Relaxed surfaces of SrZn2P2 (P-3m1)

Miller indices refer to the conventional cell with roughly a = 4.1 Å, c = 7.1 Å. A slab's termination, or an adsorbate's site, needn't be the most stable one. Unless it was free, the lattice is the bulk crystal's, which may come from another functional.

A (11-20) slab (8 P, 4 Sr and 8 Zn atoms), relaxed in r2SCAN:
20
Lattice="7.1021 0 0 0 7.067 0 0 0 21.5202" pbc="T T F"
Sr 0 0 7.66
P 5.076 2.329 7.651
P 2.026 4.738 7.651
Zn 2.767 2.522 8.068
Zn 4.335 4.545 8.068
Sr 0 3.534 9.603
P 1.902 1.118 9.743
Zn 4.53 1.208 9.732
Zn 2.572 5.859 9.732
P 5.2 5.949 9.743
Zn 2.572 2.326 11.788
P 5.2 2.416 11.777
P 1.902 4.651 11.777
Zn 4.53 4.741 11.788
Sr 0 0 11.917
Zn 4.335 1.012 13.452
Zn 2.767 6.055 13.452
P 2.026 1.205 13.869
Sr 0 3.534 13.86
P 5.076 5.862 13.869

A (11-20) slab with O added as an adsorbate (1 O, 8 P, 4 Sr and 8 Zn atoms), relaxed in r2SCAN with the first 10 atoms held:
21
Lattice="0 7.067 0 -7.1021 0 0 0 0 21.5202" pbc="T T F"
Sr 0 0 6.41
P -2.026 2.329 6.401
P -5.076 4.738 6.401
Zn -4.335 2.522 6.818
Zn -2.767 4.545 6.818
Sr 0 3.534 8.353
P -5.2 1.118 8.493
Zn -2.572 1.208 8.482
Zn -4.53 5.859 8.482
P -1.902 5.949 8.493
P -1.992 2.522 10.405
P -5.25 4.657 10.5
Zn -2.491 4.814 10.544
Zn -4.426 2.33 10.552
Sr -0.015 0.054 10.747
O -1.374 1.908 11.857
Zn -4.295 6.008 12.108
P -4.93 1.189 12.62
Sr -6.92 3.51 12.729
P -2.017 5.609 12.746
Zn -2.686 0.756 12.792

A (11-20) slab with O added as an adsorbate (1 O, 8 P, 4 Sr and 8 Zn atoms), relaxed in r2SCAN with the first 10 atoms held:
21
Lattice="0 7.067 0 -7.1021 0 0 0 0 21.5202" pbc="T T F"
Sr 0 0 6.41
P -2.026 2.329 6.401
P -5.076 4.738 6.401
Zn -4.335 2.522 6.818
Zn -2.767 4.545 6.818
Sr 0 3.534 8.353
P -5.2 1.118 8.493
Zn -2.572 1.208 8.482
Zn -4.53 5.859 8.482
P -1.902 5.949 8.493
Zn -4.532 2.304 10.497
P -1.868 2.462 10.485
P -5.197 4.624 10.539
Zn -2.513 4.754 10.499
Sr -0.043 7.003 10.764
Zn -4.241 5.99 12.193
Zn -2.78 1.364 12.304
P -4.998 1.106 12.608
Sr -6.985 3.372 12.637
O -1.416 0.069 12.828
P -2.015 5.574 12.762

A (11-20) slab with O added as an adsorbate (1 O, 8 P, 4 Sr and 8 Zn atoms), relaxed in r2SCAN with the first 10 atoms held:
21
Lattice="0 7.067 0 -7.1021 0 0 0 0 21.5202" pbc="T T F"
Sr 0 0 6.41
P -2.026 2.329 6.401
P -5.076 4.738 6.401
Zn -4.335 2.522 6.818
Zn -2.767 4.545 6.818
Sr 0 3.534 8.353
P -5.2 1.118 8.493
Zn -2.572 1.208 8.482
Zn -4.53 5.859 8.482
P -1.902 5.949 8.493
Zn -2.79 4.529 10.218
Zn -4.565 2.232 10.54
P -1.809 2.45 10.528
P -5.166 4.612 10.512
Sr -0.084 6.918 10.884
Zn -4.098 6.031 12.043
Zn -2.706 1.215 12.274
P -5.018 1.092 12.587
Sr -6.92 3.402 12.747
O -0.745 5.504 12.757
P -2.116 6.261 13.222

A (11-20) slab with O added as an adsorbate (1 O, 8 P, 4 Sr and 8 Zn atoms), relaxed in r2SCAN with the first 10 atoms held:
21
Lattice="0 7.067 0 -7.1021 0 0 0 0 21.5202" pbc="T T F"
Sr 0 0 6.41
P -2.026 2.329 6.401
P -5.076 4.738 6.401
Zn -4.335 2.522 6.818
Zn -2.767 4.545 6.818
Sr 0 3.534 8.353
P -5.2 1.118 8.493
Zn -2.572 1.208 8.482
Zn -4.53 5.859 8.482
P -1.902 5.949 8.493
Zn -4.542 2.314 10.544
P -1.901 2.423 10.511
Zn -2.6 4.768 10.513
P -5.147 4.657 10.564
Sr -0.042 7.037 10.677
Zn -2.796 0.966 12.107
Zn -4.61 6.001 12.429
P -5.064 1.198 12.639
Sr -7.087 3.45 12.633
P -1.97 5.871 12.626
O -3.167 5.268 13.539

A (11-20) slab with S added as an adsorbate (8 P, 1 S, 4 Sr and 8 Zn atoms), relaxed in r2SCAN with the first 10 atoms held:
21
Lattice="0 7.067 0 -7.1021 0 0 0 0 21.5202" pbc="T T F"
Sr 0 0 6.41
P -2.026 2.329 6.401
P -5.076 4.738 6.401
Zn -4.335 2.522 6.818
Zn -2.767 4.545 6.818
Sr 0 3.534 8.353
P -5.2 1.118 8.493
Zn -2.572 1.208 8.482
Zn -4.53 5.859 8.482
P -1.902 5.949 8.493
Zn -4.532 2.329 10.448
P -1.886 2.351 10.549
P -5.132 4.698 10.533
Zn -2.478 4.655 10.464
Sr 0 7.043 10.701
Zn -4.108 6.301 11.997
P -5.094 1.222 12.569
Zn -3.09 2.341 12.633
P -1.945 5.69 12.615
Sr -6.943 3.526 12.699
S -2.413 4.071 13.979

A (11-20) slab with S added as an adsorbate (8 P, 1 S, 4 Sr and 8 Zn atoms), relaxed in r2SCAN with the first 10 atoms held:
21
Lattice="0 7.067 0 -7.1021 0 0 0 0 21.5202" pbc="T T F"
Sr 0 0 6.41
P -2.026 2.329 6.401
P -5.076 4.738 6.401
Zn -4.335 2.522 6.818
Zn -2.767 4.545 6.818
Sr 0 3.534 8.353
P -5.2 1.118 8.493
Zn -2.572 1.208 8.482
Zn -4.53 5.859 8.482
P -1.902 5.949 8.493
P -1.906 2.407 10.531
Zn -2.642 4.733 10.502
Zn -4.577 2.312 10.565
P -5.167 4.648 10.553
Sr -7.086 7.062 10.625
Zn -2.859 0.991 12.136
Zn -4.57 5.941 12.46
P -1.892 5.923 12.517
P -5.11 1.161 12.649
Sr -0.049 3.482 12.712
S -3.084 4.877 13.925

A (11-20) slab with S added as an adsorbate (8 P, 1 S, 4 Sr and 8 Zn atoms), relaxed in r2SCAN with the first 10 atoms held:
21
Lattice="0 7.067 0 -7.1021 0 0 0 0 21.5202" pbc="T T F"
Sr 0 0 6.41
P -2.026 2.329 6.401
P -5.076 4.738 6.401
Zn -4.335 2.522 6.818
Zn -2.767 4.545 6.818
Sr 0 3.534 8.353
P -5.2 1.118 8.493
Zn -2.572 1.208 8.482
Zn -4.53 5.859 8.482
P -1.902 5.949 8.493
Zn -4.471 2.444 10.439
P -5.246 4.695 10.478
Zn -2.448 4.699 10.519
P -1.965 2.349 10.581
Sr -7.035 0.034 10.741
Zn -4.174 6.077 11.983
Zn -2.385 0.939 12.49
P -4.759 1.262 12.516
P -2.006 5.709 12.649
Sr -7 3.586 12.703
S -6.544 0.929 13.643

A (11-20) slab (8 P, 4 Sr and 8 Zn atoms), relaxed in r2SCAN with the first 10 atoms held:
20
Lattice="0 7.067 0 -7.1021 0 0 0 0 21.5202" pbc="T T F"
Sr 0 0 6.41
P -2.026 2.329 6.401
P -5.076 4.738 6.401
Zn -4.335 2.522 6.818
Zn -2.767 4.545 6.818
Sr 0 3.534 8.353
P -5.2 1.118 8.493
Zn -2.572 1.208 8.482
Zn -4.53 5.859 8.482
P -1.902 5.949 8.493
Zn -4.48 2.328 10.407
Zn -2.507 4.66 10.448
P -1.876 2.338 10.509
P -5.147 4.751 10.536
Sr -0.034 7.036 10.771
Zn -4.057 6.299 12.18
P -4.928 1.339 12.581
Zn -3.164 2.947 12.576
Sr -6.924 3.474 12.575
P -2.195 5.147 12.845
